Relaxed surfaces of BaGa2SSe3 (Ama2)

Miller indices refer to the conventional cell with roughly a = 11.2 Å, b = 11.3 Å, c = 6.2 Å. A slab's termination, or an adsorbate's site, needn't be the most stable one. Unless it was free, the lattice is the bulk crystal's, which may come from another functional.

A (110) slab (6 Ba, 12 Ga, 6 S and 18 Se atoms), relaxed in r2SCAN:
42
Lattice="6.2304 0 0 0 16.0187 0 0 0 26.508" pbc="T T F"
Se 1.722 1.188 7.874
Se 4.477 6.64 7.925
Se 1.425 9.311 7.951
S 4.888 14.658 8.055
Ga 3.277 15.851 9.132
Ga 6.108 7.898 9.156
Ga 3.028 8.057 9.25
Ga 0.123 15.992 9.207
Ba 3.02 3.915 9.378
Ba 6.099 11.932 9.369
S 4.655 9.198 10.436
Se 4.735 1.25 10.505
Se 1.477 6.683 10.543
Se 1.67 14.589 10.468
Se 4.678 5.224 11.917
S 1.681 2.718 12.038
Se 1.481 10.661 11.983
Se 4.71 13.32 12.015
Ga 0.044 3.871 13.136
Ga 3.124 11.926 13.189
Ga 3.124 4.012 13.319
Ba 6.065 7.969 13.254
Ba 3.043 15.978 13.254
Ga 0.044 12.067 13.372
Se 4.71 2.618 14.493
Se 1.481 5.277 14.525
S 1.681 13.22 14.47
Se 4.678 10.713 14.591
Se 1.67 1.349 16.04
Se 1.477 9.254 15.965
Se 4.735 14.688 16.003
S 4.655 6.739 16.072
Ba 6.099 4.006 17.139
Ba 3.02 12.023 17.13
Ga 3.028 7.881 17.258
Ga 0.123 15.964 17.301
Ga 3.277 0.087 17.376
Ga 6.108 8.039 17.352
S 4.888 1.279 18.453
Se 1.425 6.627 18.557
Se 4.477 9.298 18.583
Se 1.722 14.75 18.634
